Relaxed structures from a DFT study of H2 adsorbed on amorphous Al2O3 with 7.2 F per nm²

They can include metastable forms and reference structures, such as a clean host or a free molecule. Learned potentials proposed many of the starting structures, and made any amorphous part.

A slab (Al36F8H8O53), relaxed in r2SCAN+rVV10 with the first 52 atoms held:
105
Lattice="10.3634 0 0 -0.0736 10.699 0 0 0 28" pbc="T T F"
H 0.559 4.656 5
H 9.607 0.713 5.199
H 5.632 10.403 5.731
O 0.467 5.129 5.829
O 9.748 10.666 5.761
H 9.216 6.821 6.071
O 5.081 10.394 6.52
H 5.85 3.325 6.611
H 1.074 0.032 6.696
O 8.667 6.339 6.703
O 9.895 2.857 6.856
O 7.309 9.059 6.923
O 7.394 1.112 7.008
O 5.21 2.731 7.013
O 2.407 3.369 7.13
Al 9.449 4.684 7.081
Al 1.776 5.05 7.104
O 2.843 6.349 7.106
Al 8.641 10.293 7.097
O 1.708 0.529 7.281
Al 1.059 2.227 7.485
Al 5.694 1.061 7.626
O 7.882 4.029 7.639
O 9.609 8.793 7.656
Al 8.473 2.212 7.85
Al 5.698 9.097 7.78
Al 8.071 7.673 7.858
O 3.776 9.044 8.201
Al 3.864 3.176 8.336
O 0.419 4.942 8.326
O 9.387 0.712 8.424
Al 3.141 7.388 8.432
O 4.031 1.361 8.509
O 6.329 7.542 8.528
Al 2.936 10.63 8.5
O 5.972 10.427 8.972
Al 6.879 4.149 9.114
O 0.801 2.328 9.245
O 5.134 4.168 9.174
Al 10.305 8.272 9.16
O 1.593 7.613 9.329
O 9.011 7.104 9.36
O 7.605 2.534 9.503
O 2.728 4.054 9.619
Al 0.226 0.58 9.739
O 4.096 6.629 9.674
Al 0.954 4.024 9.782
O 1.936 10.629 9.955
O 7.274 5.504 10.122
Al 5.875 6.843 10.183
O 9.971 9.604 10.252
Al 4.009 4.947 10.604
Al 8.88 5.944 10.698
Al 5.892 10.092 10.683
O 10.067 4.609 10.886
Al 8.131 1.838 11.043
Al 1.982 7.238 11.043
O 9.811 1.269 11.224
O 6.341 8.376 11.212
O 7.016 0.557 11.47
O 2.477 5.628 11.528
O 5.213 5.708 11.647
O 0.299 7.429 11.656
Al 2.602 10.425 11.688
O 4.46 10.548 11.66
Al 10.069 9.137 11.904
O 2.763 8.525 11.981
O 8.05 3.243 12.104
O 2.305 1.424 12.332
O 5.227 2.49 12.302
O 8.611 5.896 12.521
O 0.897 10.178 12.585
Al 0.455 1.201 12.748
Al 9.566 4.265 12.7
Al 5.749 0.688 12.944
F 0.447 3.01 12.903
O 8.835 8.498 12.944
Al 3.623 2.329 13.05
Al 7.048 8.49 12.965
Al 6.642 3.156 13.201
Al 2.258 5.224 13.268
Al 5.117 5.938 13.384
Al 9.969 6.965 13.364
O 0.546 5.432 13.475
O 3.243 3.891 13.567
Al 2.753 8.143 13.725
O 6.595 9.995 13.687
O 6.48 7.042 13.796
O 3.459 6.524 13.859
O 9.524 1.187 14.03
O 6.178 4.643 14.011
F 4.275 1.038 14.061
O 6.828 1.676 14.079
Al 7.682 5.641 14.183
F 1.049 7.875 14.16
O 8.712 4.087 14.38
F 3.413 9.324 14.638
Al 7.931 0.398 14.669
F 8.963 6.704 14.86
Al 9.416 2.631 15.139
F 8.309 9.863 15.691
F 0.52 2.979 15.81
F 8.303 1.774 16.127
H 6.949 5.375 16.307
H 7.34 6.005 16.423

A slab (Al36F8H8O53), relaxed in r2SCAN+rVV10 with the first 52 atoms held:
105
Lattice="10.3634 0 0 -0.0736 10.699 0 0 0 28" pbc="T T F"
H 0.559 4.656 5
H 9.607 0.713 5.199
H 5.632 10.403 5.731
O 0.467 5.129 5.829
O 9.748 10.666 5.761
H 9.216 6.821 6.071
O 5.081 10.394 6.52
H 5.85 3.325 6.611
H 1.074 0.032 6.696
O 8.667 6.339 6.703
O 9.895 2.857 6.856
O 7.309 9.059 6.923
O 7.394 1.112 7.008
O 5.21 2.731 7.013
O 2.407 3.369 7.13
Al 9.449 4.684 7.081
Al 1.776 5.05 7.104
O 2.843 6.349 7.106
Al 8.641 10.293 7.097
O 1.708 0.529 7.281
Al 1.059 2.227 7.485
Al 5.694 1.061 7.626
O 7.882 4.029 7.639
O 9.609 8.793 7.656
Al 8.473 2.212 7.85
Al 5.698 9.097 7.78
Al 8.071 7.673 7.858
O 3.776 9.044 8.201
Al 3.864 3.176 8.336
O 0.419 4.942 8.326
O 9.387 0.712 8.424
Al 3.141 7.388 8.432
O 4.031 1.361 8.509
O 6.329 7.542 8.528
Al 2.936 10.63 8.5
O 5.972 10.427 8.972
Al 6.879 4.149 9.114
O 0.801 2.328 9.245
O 5.134 4.168 9.174
Al 10.305 8.272 9.16
O 1.593 7.613 9.329
O 9.011 7.104 9.36
O 7.605 2.534 9.503
O 2.728 4.054 9.619
Al 0.226 0.58 9.739
O 4.096 6.629 9.674
Al 0.954 4.024 9.782
O 1.936 10.629 9.955
O 7.274 5.504 10.122
Al 5.875 6.843 10.183
O 9.971 9.604 10.252
Al 4.009 4.947 10.604
Al 8.883 5.942 10.69
Al 5.891 10.093 10.682
O 10.068 4.608 10.885
Al 8.133 1.839 11.044
Al 1.981 7.239 11.044
O 9.815 1.27 11.23
O 6.342 8.378 11.209
O 7.016 0.559 11.468
O 2.474 5.626 11.529
O 5.211 5.707 11.651
O 0.299 7.431 11.661
Al 2.603 10.429 11.686
O 4.46 10.55 11.657
Al 10.07 9.139 11.905
O 2.761 8.526 11.983
O 8.045 3.249 12.098
O 2.308 1.427 12.322
O 5.225 2.5 12.306
O 8.611 5.9 12.506
O 0.898 10.179 12.59
Al 9.567 4.261 12.695
Al 0.46 1.203 12.762
Al 5.751 0.694 12.939
F 0.454 3.015 12.908
O 8.833 8.497 12.946
Al 7.044 8.497 12.962
Al 3.62 2.33 13.054
Al 6.642 3.163 13.207
Al 2.249 5.222 13.27
Al 5.101 5.938 13.389
Al 9.963 6.97 13.374
O 0.536 5.434 13.478
O 3.234 3.891 13.575
Al 2.742 8.144 13.727
O 6.592 9.999 13.686
O 6.47 7.045 13.78
O 3.446 6.525 13.86
O 9.518 1.207 14.034
O 6.172 4.652 14.023
F 4.285 1.034 14.054
O 6.83 1.678 14.075
Al 7.675 5.647 14.118
F 1.039 7.878 14.169
O 8.688 4.09 14.364
F 3.408 9.323 14.639
Al 7.931 0.399 14.67
F 8.923 6.686 14.861
Al 9.378 2.644 15.148
H 2.087 0.564 15.227
H 1.715 1.162 15.475
F 8.333 9.852 15.665
F 0.45 3.042 15.861
F 8.28 1.759 16.127
